Relaxed structures: Pnma Tl2BeF4(001) on R3m MoS2(0001)

2 cells of Tl2BeF4(001) on 10 of MoS2(0001), with [010] along [10-10]; the film is strained by +4.5% and −4.0% in the plane and −0.2% along its normal. The learned potential PET-MAD placed the film on the substrate, for up to three pairs of terminations. DFT then relaxed up to 6 Å on each side of the interface, with the rest of the substrate held and the rest of the film rigid, and the same atoms of each slab alone.

The interface (16 Be, 64 F, 40 Mo, 80 S and 32 Tl atoms), relaxed in r2SCAN+rVV10:
232
Lattice="0 5.5037 0 -15.8878 0 0 0 0 57.6" pbc="T T F"
S -14.301 0.926 7.024
S -11.123 0.926 7.024
S -7.946 0.926 7.024
S -4.768 0.926 7.024
S -1.591 0.926 7.024
S -12.712 3.678 7.024
S -9.535 3.678 7.024
S -6.357 3.678 7.024
S -3.18 3.678 7.024
S -0.002 3.678 7.024
Mo -12.713 0.008 8.579
Mo -9.535 0.008 8.579
Mo -6.358 0.008 8.579
Mo -3.18 0.008 8.579
Mo -0.003 0.008 8.579
Mo -14.302 2.76 8.579
Mo -11.124 2.76 8.579
Mo -7.946 2.76 8.579
Mo -4.769 2.76 8.579
Mo -1.591 2.76 8.579
S -14.301 0.927 10.133
S -11.123 0.927 10.133
S -7.946 0.927 10.133
S -4.768 0.927 10.133
S -1.591 0.927 10.133
S -12.712 3.679 10.133
S -9.535 3.679 10.133
S -6.357 3.679 10.133
S -3.179 3.679 10.133
S -0.002 3.679 10.133
S -12.71 0 13.168
S -9.533 0 13.168
S -6.355 0 13.168
S -3.178 0 13.168
S 0 0 13.168
S -14.299 2.752 13.168
S -11.121 2.752 13.168
S -7.944 2.752 13.168
S -4.766 2.752 13.168
S -1.589 2.752 13.168
Mo -12.71 1.835 14.722
Mo -9.533 1.835 14.722
Mo -6.355 1.835 14.722
Mo -3.178 1.835 14.722
Mo 0 1.835 14.722
Mo -14.299 4.586 14.722
Mo -11.121 4.586 14.722
Mo -7.944 4.586 14.722
Mo -4.766 4.586 14.722
Mo -1.589 4.586 14.722
S -12.71 0 16.277
S -9.533 0 16.277
S -6.355 0 16.277
S -3.178 0 16.277
S 0 0 16.277
S -14.299 2.752 16.277
S -11.121 2.752 16.277
S -7.944 2.752 16.277
S -4.766 2.752 16.277
S -1.589 2.752 16.277
S -12.71 1.835 19.371
S -9.533 1.835 19.371
S -6.355 1.835 19.371
S -3.178 1.835 19.371
S 0 1.835 19.371
S -14.299 4.586 19.371
S -11.121 4.586 19.371
S -7.944 4.586 19.371
S -4.766 4.586 19.371
S -1.589 4.586 19.371
Mo -14.299 0.917 20.925
Mo -11.121 0.917 20.925
Mo -7.944 0.917 20.925
Mo -4.766 0.917 20.925
Mo -1.589 0.917 20.925
Mo -12.71 3.669 20.925
Mo -9.533 3.669 20.925
Mo -6.355 3.669 20.925
Mo -3.178 3.669 20.925
Mo 0 3.669 20.925
S -12.71 1.835 22.48
S -9.533 1.835 22.48
S -6.355 1.835 22.48
S -3.178 1.835 22.48
S 0 1.835 22.48
S -14.299 4.586 22.48
S -11.121 4.586 22.48
S -7.944 4.586 22.48
S -4.766 4.586 22.48
S -1.589 4.586 22.48
S -14.287 0.907 25.564
S -11.115 0.9 25.565
S -7.938 0.898 25.564
S -4.757 0.903 25.565
S -1.585 0.909 25.563
S -9.527 3.647 25.566
S -6.347 3.65 25.566
S -15.881 3.659 25.564
S -12.7 3.652 25.568
S -3.171 3.656 25.566
Mo -14.291 2.741 27.121
Mo -11.113 2.731 27.124
Mo -7.937 2.733 27.122
Mo -4.756 2.737 27.121
Mo -1.584 2.741 27.12
Mo -15.881 5.5 27.112
Mo -12.7 5.487 27.12
Mo -9.53 5.481 27.117
Mo -6.344 5.486 27.115
Mo -3.17 5.489 27.121
S -14.289 0.902 28.673
S -11.113 0.896 28.68
S -7.938 0.885 28.66
S -4.758 0.902 28.677
S -1.582 0.905 28.673
S -15.882 3.673 28.661
S -12.701 3.652 28.679
S -9.526 3.65 28.678
S -6.343 3.655 28.675
S -3.171 3.656 28.681
Tl -15.833 2.156 31.585
Tl -7.883 2.36 31.577
F -2.195 0.687 32.017
F -10.089 0.854 32.002
F -2.145 3.658 32.005
F -10.136 3.823 32.02
Tl -12.615 5.028 32.119
Tl -4.671 4.979 32.12
F -5.318 2.194 32.389
F -13.267 2.29 32.384
F -15.858 4.957 32.352
F -7.913 5.062 32.352
Be -1.504 4.933 32.58
Be -9.447 5.084 32.578
Be -5.567 2.233 33.916
Be -13.511 2.27 33.912
F -1.796 4.929 34.125
F -9.742 5.088 34.123
F -15.042 2.247 34.205
F -7.099 2.259 34.203
Tl -2.356 2.208 34.311
Tl -10.296 2.3 34.309
F -12.821 1.013 34.512
F -12.853 3.536 34.527
F -4.88 3.5 34.5
F -4.907 0.98 34.554
Tl -15.254 5.003 35.158
Tl -7.31 5.006 35.157
Tl -11.339 5.017 36.425
Tl -3.395 4.988 36.428
F -8.953 0.995 36.886
F -1.009 0.995 36.886
F -8.945 3.511 36.894
F -1.001 3.511 36.894
Tl -14.152 2.249 37.431
F -11.09 2.217 37.449
Tl -6.208 2.249 37.431
F -3.146 2.217 37.449
Be -9.547 2.25 37.556
Be -1.603 2.25 37.556
F -13.804 4.984 37.697
F -5.86 4.984 37.697
F -9.091 2.267 39.055
F -1.147 2.267 39.055
Be -13.355 5.003 39.197
Be -5.411 5.003 39.197
F -11.812 5.036 39.314
Tl -8.759 5.007 39.324
F -3.868 5.036 39.314
Tl -0.815 5.007 39.324
F -13.953 0.755 39.862
F -6.009 0.755 39.862
F -13.961 3.744 39.864
F -6.017 3.744 39.864
Tl -11.561 2.255 40.292
Tl -3.617 2.255 40.292
Tl -15.533 2.254 41.548
Tl -7.589 2.254 41.548
F -9.985 0.756 41.977
F -2.041 0.756 41.977
F -9.991 3.745 41.973
F -2.047 3.745 41.973
F -15.785 5.038 42.525
Tl -12.733 5.008 42.513
F -7.841 5.038 42.525
Tl -4.789 5.008 42.513
Be -9.385 5.003 42.638
Be -1.441 5.003 42.638
F -13.065 2.274 42.782
F -5.121 2.274 42.782
F -9.833 4.981 44.139
F -1.889 4.981 44.139
Be -13.517 2.251 44.282
Be -5.573 2.251 44.282
F -15.06 2.215 44.395
Tl -10.177 2.246 44.406
F -7.117 2.215 44.395
Tl -2.233 2.246 44.406
F -12.92 0.995 44.946
F -4.976 0.995 44.946
F -12.912 3.507 44.95
F -4.968 3.507 44.95
Tl -15.313 5.004 45.375
Tl -7.369 5.004 45.375
Tl -11.245 5.003 46.699
Tl -3.302 5.003 46.699
F -8.9 0.996 47.359
F -0.956 0.996 47.359
F -8.9 3.515 47.364
F -0.956 3.515 47.364
Tl -14.216 2.252 47.535
Tl -6.272 2.252 47.535
F -13.667 5.004 47.727
F -5.723 5.004 47.727
F -11.105 2.25 47.751
F -3.161 2.25 47.751
Be -9.567 2.255 47.987
Be -1.623 2.255 47.987
Be -13.305 5.006 49.255
Be -5.361 5.006 49.255
F -9.289 2.256 49.51
F -1.345 2.256 49.51
F -11.767 4.996 49.459
F -3.823 4.996 49.459
Tl -8.573 5.007 49.688
Tl -0.629 5.007 49.688
F -13.934 0.778 49.848
F -5.99 0.778 49.848
F -13.938 3.73 49.845
F -5.994 3.73 49.845
Tl -11.82 2.257 50.508
Tl -3.876 2.257 50.508

The strained slab of Pnma Tl2BeF4(001) alone (16 Be, 64 F and 32 Tl atoms), relaxed in r2SCAN+rVV10:
112
Lattice="0 5.5037 0 -15.8878 0 0 0 0 33.6" pbc="T T F"
Tl -15.813 2.25 7.235
Tl -7.87 2.249 7.235
F -9.967 0.769 7.903
F -2.024 0.77 7.903
F -9.976 3.72 7.903
F -2.031 3.72 7.904
Tl -12.549 4.993 8.047
Tl -4.605 4.993 8.046
F -13.285 2.243 8.183
F -5.346 2.241 8.182
F -15.741 4.99 8.267
F -7.796 4.987 8.268
Be -9.329 4.995 8.482
Be -1.386 4.996 8.482
Be -13.545 2.242 9.708
Be -5.602 2.242 9.708
F -15.082 2.24 9.963
F -7.139 2.24 9.963
F -9.679 4.996 10.017
F -1.736 4.996 10.017
Tl -10.241 2.243 10.194
Tl -2.299 2.244 10.193
F -12.862 0.984 10.327
F -4.92 0.984 10.327
F -12.866 3.502 10.325
F -4.923 3.502 10.323
Tl -15.206 4.993 11.048
Tl -7.262 4.993 11.048
Tl -11.329 4.994 12.309
Tl -3.385 4.994 12.308
F -8.951 0.983 12.788
F -1.007 0.983 12.788
F -8.944 3.499 12.796
F -1 3.499 12.796
Tl -14.15 2.237 13.333
Tl -6.206 2.237 13.333
F -11.089 2.205 13.351
F -3.145 2.205 13.351
Be -9.545 2.238 13.458
Be -1.601 2.238 13.458
F -13.802 4.972 13.599
F -5.858 4.972 13.599
F -9.089 2.255 14.958
F -1.145 2.255 14.958
Be -13.354 4.991 15.1
Be -5.41 4.991 15.1
F -11.811 5.024 15.217
Tl -8.757 4.995 15.227
F -3.867 5.024 15.217
Tl -0.813 4.995 15.227
F -13.951 0.743 15.764
F -6.007 0.743 15.764
F -13.96 3.733 15.767
F -6.016 3.733 15.767
Tl -11.559 2.243 16.194
Tl -3.615 2.243 16.194
Tl -15.531 2.242 17.45
Tl -7.587 2.242 17.45
F -9.984 0.744 17.88
F -2.04 0.744 17.88
F -9.99 3.733 17.875
F -2.046 3.733 17.875
F -15.784 5.027 18.427
Tl -12.732 4.997 18.416
F -7.84 5.027 18.427
Tl -4.788 4.997 18.416
Be -9.384 4.992 18.541
Be -1.44 4.992 18.541
F -13.064 2.262 18.684
F -5.12 2.262 18.684
F -9.832 4.969 20.041
F -1.888 4.969 20.041
Be -13.516 2.239 20.185
Be -5.572 2.239 20.185
F -15.059 2.203 20.297
Tl -10.175 2.235 20.308
F -7.115 2.203 20.297
Tl -2.231 2.235 20.308
F -12.919 0.983 20.849
F -4.975 0.983 20.849
F -12.91 3.495 20.853
F -4.966 3.495 20.853
Tl -15.311 4.992 21.277
Tl -7.367 4.992 21.277
Tl -11.244 4.991 22.602
Tl -3.3 4.991 22.602
F -8.899 0.984 23.261
F -0.955 0.984 23.261
F -8.899 3.503 23.266
F -0.955 3.503 23.266
Tl -14.214 2.24 23.437
Tl -6.27 2.24 23.437
F -13.665 4.993 23.629
F -5.721 4.993 23.629
F -11.104 2.238 23.653
F -3.16 2.238 23.653
Be -9.566 2.243 23.889
Be -1.622 2.243 23.889
Be -13.303 4.994 25.157
Be -5.359 4.994 25.157
F -9.287 2.244 25.413
F -1.343 2.244 25.413
F -11.765 4.984 25.361
F -3.821 4.984 25.361
Tl -8.571 4.995 25.59
Tl -0.627 4.995 25.59
F -13.937 3.718 25.747
F -5.993 3.718 25.747
F -13.933 0.766 25.75
F -5.989 0.766 25.75
Tl -11.818 2.245 26.411
Tl -3.874 2.245 26.411
